Relaxed structures: NaCdBr3

In NaCdBr3, every Br atom was replaced by Cl or I. Each began in the structure of NaCdBr3, and the atoms and the lattice relaxed within its symmetry.

NaCdBr3 (R-3), relaxed in LDA (GPAW):
{"group": "R-3", "cell": {"a": 6.984, "c": 19.151}, "sites": [["Br", "18f", 0.0121, 0.3677, 0.9186], ["Cd", "6c", 0, 0, 0.3409], ["Na", "6c", 0, 0, 0.1471]]}

NaCdBr3 (R-3), relaxed in r2SCAN (GPAW):
{"group": "R-3", "cell": {"a": 7.138, "c": 19.856}, "sites": [["Br", "18f", 0.0121, 0.3659, 0.9199], ["Cd", "6c", 0, 0, 0.3409], ["Na", "6c", 0, 0, 0.1487]]}

NaCdI3 (R-3), relaxed in LDA (GPAW):
{"group": "R-3", "cell": {"a": 7.486, "c": 20.782}, "sites": [["Cd", "6c", 0, 0, 0.3382], ["I", "18f", 0.008, 0.3616, 0.9194], ["Na", "6c", 0, 0, 0.151]]}

NaCdI3 (R-3), relaxed in r2SCAN (GPAW):
{"group": "R-3", "cell": {"a": 7.689, "c": 21.591}, "sites": [["Cd", "6c", 0, 0, 0.3384], ["I", "18f", 0.0084, 0.3612, 0.9206], ["Na", "6c", 0, 0, 0.1517]]}

NaCdCl3 (R-3), held on the lattice of NaCdBr3, relaxed in PBEsol (VASP):
{"group": "R-3", "cell": {"a": 7.109, "c": 19.656}, "sites": [["Cd", "6c", 0, 0, 0.3414], ["Cl", "18f", 0.015, 0.3819, 0.9244], ["Na", "6c", 0, 0, 0.1402]]}
